Relaxed surfaces of Ag2SnCdS2Se2 (C2)

Miller indices refer to the conventional cell with roughly a = 8.6 Å, b = 11.4 Å, c = 6.0 Å, beta = 135.0°. A slab's termination, or an adsorbate's site, needn't be the most stable one. Unless it was free, the lattice is the bulk crystal's, which may come from another functional.

A (110) slab (6 Ag, 3 Cd, 6 S, 6 Se and 3 Sn atoms), relaxed in r2SCAN with the first 10 atoms held:
24
Lattice="6.0677 0 0 -2.996 6.5407 0 0 0 29.6863" pbc="T T F"
Ag 0.076 2.544 11.907
Se 1.668 4.627 12.49
Cd 3.109 0.121 13.14
S 4.526 2.13 13.856
Sn 3.147 4.041 14.475
Se -1.441 5.991 15.168
Ag 0.113 1.647 15.694
S 1.769 3.418 16.385
Ag 0.151 5.237 17.197
Se 4.74 0.78 17.779
Se 1.573 1.934 7.25
S 1.464 6.069 8.447
Cd 0.388 3.824 8.492
Sn 3.035 1.33 9.158
Se 4.42 3.333 10.03
Ag 3.026 5.63 10.305
S 1.687 0.719 11.146
Cd 3.135 2.778 18.399
S -1.501 4.806 19.131
Sn 0.124 0.181 19.78
Se 1.477 2.269 20.472
Ag 0.426 4.774 20.597
Ag 3.342 0.983 21.452
S 2.141 6.022 21.849

A (110) slab (12 Ag, 6 Cd, 12 S, 12 Se and 6 Sn atoms), relaxed in r2SCAN with the first 22 atoms held:
48
Lattice="6.0677 0 0 0.0756 13.0814 0 0 0 30.2692" pbc="T T F"
S 1.693 0.724 11.678
S 4.765 7.265 11.678
Ag 0.076 2.544 12.49
Ag 3.147 9.084 12.49
Se 1.668 4.627 13.073
Se 4.74 11.168 13.073
Cd 3.109 0.121 13.723
Cd 0.113 6.662 13.723
S 4.526 2.13 14.439
S 1.53 8.67 14.439
Sn 3.147 4.041 15.058
Sn 0.151 10.582 15.058
Se 4.626 5.991 15.751
Se 1.63 12.532 15.751
Ag 0.113 1.647 16.277
Ag 3.185 8.188 16.277
S 1.769 3.418 16.968
S 4.84 9.958 16.968
Ag 0.151 5.237 17.779
Ag 3.223 11.778 17.779
Se 4.74 0.78 18.362
Se 1.744 7.321 18.362
Se 4.895 8.437 7.644
Se 1.825 2.079 7.717
Ag 0.098 0.419 8.302
S 1.605 6.094 8.985
Cd 3.355 9.897 8.964
Cd 0.482 3.908 9.074
S 4.329 12.365 9.097
Sn 0.065 7.8 9.735
Sn 3.108 1.315 9.812
Se 4.492 3.348 10.517
Se 1.405 9.851 10.554
Ag 2.99 5.625 11.032
Ag 6.074 12.155 11
Cd 3.109 2.725 19.139
Cd 0.084 9.206 19.133
S 4.475 4.814 19.55
S 1.553 11.278 19.613
Sn 0.135 0.095 20.366
Sn 3.129 6.7 20.462
Ag 3.54 10.907 21.018
Se 1.375 2.226 21.08
Ag 0.237 5.052 21.059
Se 4.698 8.566 21.183
Ag 3.217 0.776 21.891
S 2.011 5.904 22.349
S 5.109 12.404 22.308

A (11-1) slab (6 Ag, 3 Cd, 6 S, 6 Se and 3 Sn atoms), relaxed in r2SCAN with the first 10 atoms held:
24
Lattice="5.9366 0 0 2.9296 6.5707 0 0 0 29.6719" pbc="T T F"
S 4.535 5.786 11.708
Ag 3.007 3.919 12.582
Se 4.492 1.78 13.243
Ag 5.975 6.152 13.744
S 7.415 4.275 14.613
Sn 6.014 2.368 15.195
Se 1.599 0.432 15.832
Cd 3.046 4.93 16.528
S 4.612 2.985 17.09
Ag 3.084 1.118 17.964
Se 4.959 4.597 7.489
Ag 3.019 5.972 8.153
Ag 3.386 3.017 8.765
S 4.331 0.646 9.251
Sn 5.907 5.225 9.782
Se 1.485 3.273 10.46
Cd 5.976 1.158 11.21
Se 7.47 5.533 18.568
Ag 5.75 3.597 19.354
S 1.359 1.594 19.749
Sn 2.982 6.236 20.588
Cd 3.327 2.115 21.195
Se 4.499 4.413 21.463
S 4.592 0.358 22.349

A (13-1) slab (8 Ag, 4 Cd, 8 S, 8 Se and 4 Sn atoms), relaxed in r2SCAN with the first 12 atoms held:
32
Lattice="5.9366 0 0 2.8523 10.8072 0 0 0 27.0775" pbc="T T F"
Ag 5.975 2.037 11.099
Se 1.485 4.194 11.759
Ag 5.937 6.378 12.251
S 7.465 8.432 12.423
Cd 5.898 10.398 12.904
Se 4.529 1.735 13.333
Sn 3.007 3.732 13.744
S 4.408 5.675 14.189
Ag 2.968 7.735 14.371
Se 4.415 9.892 15.031
Ag 6.014 1.268 15.523
S 1.605 3.323 15.695
S 1.33 4.725 7.686
Sn 0.658 2.389 8.066
Se 7.605 9.287 8.291
Ag 6.563 6.938 8.44
S 4.384 2.607 9.207
Ag 3.31 0.361 9.363
Cd 3.006 4.726 9.555
Se 4.469 6.827 10.094
Sn 2.898 8.806 10.415
S 4.289 10.751 10.971
Cd 5.7 4.994 16.264
Se 7.225 7.34 16.515
Sn 5.986 9.52 16.986
S 4.333 0.78 17.368
Ag 2.886 2.884 17.883
Ag 3.071 8.06 18.05
Cd 0.561 0.756 18.683
Se 4.926 4.386 18.675
S 4.699 9.439 19.079
Se 0.83 3.145 19.595
